Relaxed structures from a DFT study of the aqueous equilibrium [VO(O2)2(H2O)]⁻ + H2O2 ⇌ [VO(H2O2)(O2)2]⁻ + H2O; ligand, in any protonation state: peroxide

They can include metastable forms and fragments. Learned potentials proposed many of the starting structures.

A dissolved species (2 H, 7 O and 1 V atoms, charge -1, singlet), relaxed in B3LYP-D4 in a continuum of water:
10
pbc="F F F"
V 0.715 0.284 -0.416
O 1.208 1.897 0.396
O 0.802 2.022 -0.987
O 0.544 -0.301 1.353
O 0.428 -1.737 1.25
O -0.863 -0.283 -1.165
O -1.88 0.562 -0.597
O 1.92 -0.524 -1.086
H -0.538 -1.875 1.236
H -2.336 -0.045 0.017

A dissolved species (2 H, 7 O and 1 V atoms, charge -1, singlet), relaxed in B3LYP-D4 in a continuum of water:
10
pbc="F F F"
V 0.148 -0.595 0.405
O -1.093 0.21 -1.935
O -0.039 -0.651 -1.465
O 1.386 -1.616 1.343
O 0.81 -2.314 0.22
O 1.093 0.893 1.032
O 0.153 1.63 0.218
O -1.262 -0.674 1.151
H -0.717 1.105 -1.828
H -0.479 2.013 0.86

A dissolved species (2 H, 7 O and 1 V atoms, charge -1, singlet), relaxed in B3LYP-D4 in a continuum of water:
10
pbc="F F F"
V 0.395 0.506 -0.471
O 1.211 2.071 0.104
O 0.358 2.279 -1.038
O 0.585 0.015 1.341
O 0.64 -1.418 1.493
O -1.319 0.383 -1.22
O -1.223 -0.959 -0.685
O 1.433 -0.286 -1.39
H -0.267 -1.642 1.77
H -1.813 -0.947 0.096

A dissolved species (2 H, 7 O and 1 V atoms, charge -1, singlet), relaxed in B3LYP-D4 in a continuum of water:
10
pbc="F F F"
V -0.366 -0.385 0.585
O 1.446 0.522 -1.669
O 0.128 0.768 -1.167
O -0.638 -1.722 -0.651
O -1.009 -2.143 0.679
O -1.513 0.112 1.975
O -1.261 1.166 1.025
O 1.16 -0.354 1.084
H 1.941 0.301 -0.85
H 0.11 1.734 -1.01

A dissolved species (2 H, 7 O and 1 V atoms, charge -1, singlet), relaxed in B3LYP-D4 in a continuum of water:
10
pbc="F F F"
V -0.176 -0.117 -0.424
O 1.542 -0.315 -0.938
O 0.703 -1.123 -1.777
O -0.923 1.527 -0.435
O -1.029 0.947 -1.745
O -0.845 -1.308 0.748
O -1.634 -1.34 -0.451
O 0.801 0.68 1.296
H 0.191 1.015 1.976
H 1.37 0.035 1.75

A dissolved species (2 H, 7 O and 1 V atoms, charge -1, singlet), relaxed in B3LYP-D4 in a continuum of water:
10
pbc="F F F"
V -0.282 0.421 0.119
O -1.667 1.545 0.398
O -1.423 0.713 1.544
O 1.071 1.563 -0.192
O 0.324 1.373 -1.417
O 0.672 -0.565 1.394
O 1.654 -1.12 0.5
O -0.945 -0.926 -0.861
H 1.302 -2.012 0.315
H -0.705 -0.992 -1.8

A dissolved species (4 H, 8 O and 1 V atoms, charge -1, singlet), relaxed in B3LYP-D4 in a continuum of water:
13
pbc="F F F"
V -0.191 0.098 0.086
O 0.205 -1.71 0.046
O 1.224 -0.946 0.71
O -2.074 -1.263 1.612
O -1.288 -0.074 1.541
O -1.468 -0.119 -1.22
O -1.199 1.262 -0.964
O 1.212 0.248 -1.692
O 0.604 1.626 0.826
H -1.465 -1.948 1.257
H 2.127 0.397 -1.403
H 0.989 1.02 -2.237
H 1.323 1.407 1.439

A dissolved species (2 H, 7 O and 1 V atoms, charge -1, singlet), relaxed in B3LYP-D4 in a continuum of water:
10
pbc="F F F"
V -0.695 0.189 -0.343
O 0.864 -0.531 0.945
O 2.132 0.111 0.777
O -0.632 1.651 0.777
O -1.728 1.741 -0.158
O -1.252 -1.563 -0.17
O -2.214 -0.76 -0.883
O 0.307 0.37 -1.583
H 1.057 -1.483 0.827
H 2.161 0.275 -0.19

A dissolved species (2 H, 7 O and 1 V atoms, charge -1, singlet), relaxed in B3LYP-D4 in a continuum of water:
10
pbc="F F F"
V 0.525 -0.278 -0.467
O 1.885 -1.418 -0.01
O 2.175 -0.059 0.391
O 0.141 1.371 0.324
O -1.105 1.76 -0.292
O -0.953 -1.29 -0.053
O -0.863 -1.534 1.363
O 0.569 -0.059 -2.05
H -0.826 2.446 -0.928
H -1.549 -0.939 1.721

A dissolved species (2 H, 7 O and 1 V atoms, charge -1, singlet), relaxed in B3LYP-D4 in a continuum of water:
10
pbc="F F F"
V -0.629 0.584 -0.159
O -0.395 1.804 -1.505
O -0.95 0.564 -2.003
O -0.712 -1.277 -0.342
O -0.799 -1.763 1.015
O 0.908 0.814 0.821
O 1.992 0.51 -0.076
O -1.875 1.047 0.728
H 0.132 -1.946 1.241
H 2.326 -0.335 0.28

A dissolved species (2 H, 7 O and 1 V atoms, charge -1, singlet), relaxed in B3LYP-D4 in a continuum of water:
10
pbc="F F F"
V -0.176 -0.34 0.486
O -0.278 0.725 1.979
O -0.497 -0.662 2.251
O 0.6 1.247 -0.201
O 0.816 1.172 -1.618
O 1.203 -1.247 -0.237
O 0.228 -2.183 0.266
O -1.656 -0.341 -0.487
H -2.026 0.519 -0.756
H 1.786 1.111 -1.683

A dissolved species (2 H, 7 O and 1 V atoms, charge -1, singlet), relaxed in B3LYP-D4 in a continuum of water:
10
pbc="F F F"
V 0.469 -0.064 0.008
O 1.46 0.996 1.241
O 0.148 1.47 0.894
O 1.714 0.36 -1.365
O 0.397 -0.018 -1.793
O 1.49 -1.592 0.485
O 0.106 -1.607 0.872
O -1.646 -0.082 -0.256
H -2.146 -0.198 0.571
H -1.992 0.734 -0.657

A dissolved species (4 H, 8 O and 1 V atoms, charge -1, singlet), relaxed in B3LYP-D4 in a continuum of water:
13
pbc="F F F"
V 0.359 -0.51 0.288
O 0.754 1.333 0.688
O -0.267 2.166 1.244
O 1.879 -1.224 1.032
O 2.162 -0.526 -0.185
O -1.39 -0.108 0.97
O -0.534 -0.843 1.849
O -0.13 0.443 -1.618
O -0.181 -1.988 -0.62
H -1.014 1.515 1.334
H -0.065 1.406 -1.507
H -0.55 -1.94 -1.516
H -1.024 0.277 -1.96

A dissolved species with 12 outer waters (26 H, 19 O and 1 V atoms, charge -1, singlet), relaxed in B3LYP-D4 in a continuum of water:
46
pbc="F F F"
V 0.127 -0.522 1.639
O -0.444 1.122 -0.576
O 0.111 -0.166 -0.251
O 0.957 -2.006 2.392
O 0.651 -2.227 1.008
O 1.06 0.51 2.912
O 0.625 1.413 1.879
O -1.402 -0.598 2.076
H 0.339 1.581 -1.01
H -0.157 2.008 2.286
O 1.704 2.126 -1.777
H 2.387 2.294 -1.079
H 1.962 1.265 -2.168
O 3.722 0.269 1.699
H 3.571 -0.499 1.095
H 2.921 0.305 2.257
O -4.619 1.507 -0.159
H -4.806 2.403 -0.479
H -3.98 1.128 -0.817
O 2.009 -0.662 -2.191
H 1.562 -1.261 -2.833
H 1.331 -0.537 -1.487
O 3.605 2.527 0.161
H 3.645 1.717 0.734
H 3.352 3.244 0.762
O 3.257 -1.879 -0.001
H 2.375 -2.126 0.353
H 3.027 -1.495 -0.875
O 0.429 -2.415 -3.681
H 0.066 -2.058 -4.505
H -0.299 -2.319 -3.016
O -1.203 2.846 2.799
H -1.2 3.698 2.334
H -2.076 2.408 2.573
O -3.385 1.402 2.293
H -3.825 1.49 1.411
H -2.844 0.592 2.217
O -1.42 -1.984 -1.696
H -0.871 -1.355 -1.17
H -1.561 -2.735 -1.077
O -1.487 -3.846 0.395
H -0.709 -3.339 0.726
H -1.141 -4.727 0.187
O -2.779 0.517 -1.914
H -1.94 0.835 -1.506
H -2.647 -0.452 -1.921

A dissolved species with 12 outer waters (26 H, 19 O and 1 V atoms, charge -1, singlet), relaxed in B3LYP-D4 in a continuum of water:
46
pbc="F F F"
V 1.631 -0.042 0.223
O -0.135 0.926 -1.764
O 1.036 0.111 -1.577
O 3.182 -0.974 0.647
O 2.582 -1.453 -0.567
O 2.336 1.383 1.22
O 1.268 1.961 0.446
O 0.453 -0.688 1.098
H 0.213 1.718 -2.279
H 0.469 2.156 1.115
O -0.328 0.298 3.615
H -0.007 -0.214 2.843
H -1.136 -0.159 3.896
O -1.407 -0.937 -3.36
H -1.016 -0.192 -2.846
H -2.291 -0.632 -3.612
O -1.549 -2.858 -1.351
H -1.897 -2.336 -0.591
H -1.503 -2.209 -2.092
O 0.822 2.966 -3.141
H 0.126 3.582 -3.414
H 1.372 3.463 -2.483
O -0.88 5.054 2.75
H -1.533 5.098 3.464
H -0.853 4.104 2.497
O 0.315 -3.826 2.316
H 0.515 -3.797 1.349
H 0.227 -4.768 2.521
O 0.878 -3.658 -0.387
H 1.501 -2.898 -0.437
H 0.027 -3.335 -0.784
O -2.278 -1.336 0.876
H -1.331 -1.258 1.107
H -2.482 -0.433 0.549
O 1.87 -5.895 -1.635
H 1.498 -5.095 -1.189
H 1.31 -6.626 -1.335
O 2.347 4.017 -1.141
H 2.083 4.887 -0.804
H 1.993 3.374 -0.491
O -2.25 1.324 -0.01
H -1.502 1.198 -0.641
H -2.926 1.818 -0.498
O -0.697 2.394 1.939
H -0.652 1.697 2.646
H -1.402 2.088 1.312

A dissolved species with 12 outer waters (26 H, 19 O and 1 V atoms, charge -1, singlet), relaxed in B3LYP-D4 in a continuum of water:
46
pbc="F F F"
V -0.882 -0.891 1.306
O -0.502 1.417 -0.547
O -0.975 1.08 0.76
O -1.865 -1.144 -0.254
O -1.839 -2.34 0.548
O -1.336 -1.516 2.997
O -1.106 -0.099 2.978
O 0.675 -1.196 1.049
H 0.497 1.328 -0.456
H -0.633 1.876 1.428
O -3.84 -3.788 -0.966
H -3.201 -3.961 -1.694
H -3.3 -3.308 -0.312
O -0.192 -4.35 -0.522
H 0.585 -3.857 -0.85
H -0.748 -3.647 -0.114
O 3.408 -0.214 -2.063
H 2.825 -1.005 -1.952
H 3.193 0.136 -2.941
O 1.635 -2.251 -1.463
H 0.86 -1.992 -2.015
H 1.406 -1.897 -0.58
O -0.917 5.196 1.07
H -0.166 5.793 0.93
H -1.127 4.827 0.174
O -1.54 3.901 -1.244
H -1.149 3.02 -1.042
H -1.089 4.199 -2.048
O -1.753 -4.206 -2.841
H -1.173 -4.432 -2.077
H -1.497 -3.277 -3.021
O -0.228 2.874 2.258
H -0.439 3.759 1.851
H 0.758 2.816 2.316
O 2.432 2.36 2.297
H 3.16 2.995 2.363
H 2.496 1.943 1.404
O -0.74 -1.574 -2.71
H -0.823 -0.775 -3.252
H -1.16 -1.353 -1.842
O 2.058 0.987 -0.01
H 1.775 0.163 0.44
H 2.61 0.676 -0.772
O 1.437 0.419 4.14
H 0.564 0.235 3.734
H 1.848 1.075 3.542

A dissolved species with 12 outer waters (26 H, 19 O and 1 V atoms, charge -1, singlet), relaxed in B3LYP-D4 in a continuum of water:
46
pbc="F F F"
V -1.36 0.572 0.7
O -0.865 2.474 -1.618
O -1.526 2.341 -0.357
O -1.588 -0.195 -0.966
O -1.616 -1.189 0.07
O -2.371 0.16 2.211
O -2.4 1.554 1.864
O 0.198 0.687 1.119
H 0.096 2.339 -1.397
H -1.255 3.198 0.184
O 2.378 -1.103 1.454
H 1.668 -0.432 1.493
H 2.893 -0.844 0.659
O 1.566 1.396 -3.72
H 1.761 1.672 -2.809
H 0.979 0.612 -3.594
O -3.183 -3.33 1.115
H -2.384 -3.874 1.294
H -2.828 -2.528 0.686
O 2.021 -2.356 -2.12
H 1.522 -2.633 -1.317
H 2.601 -1.633 -1.795
O -0.797 -4.757 1.609
H -0.738 -5.587 1.112
H -0.212 -4.124 1.121
O 3.475 -0.234 -0.995
H 4.398 -0.017 -1.193
H 2.981 0.614 -1.046
O -4.998 -0.505 1.447
H -5.415 0.368 1.424
H -4.072 -0.325 1.722
O 1.714 1.97 -0.81
H 2.125 2.776 -0.459
H 1.314 1.521 -0.031
O -0.83 4.347 0.988
H -0.362 4.997 0.44
H -0.146 3.965 1.602
O 0.595 -2.843 0.233
H 1.254 -2.323 0.754
H -0.165 -2.223 0.123
O 0.859 3.01 2.613
H 0.718 2.14 2.184
H 1.804 3.195 2.503
O 0.001 -0.831 -3.211
H -0.53 -0.604 -2.42
H 0.717 -1.419 -2.865
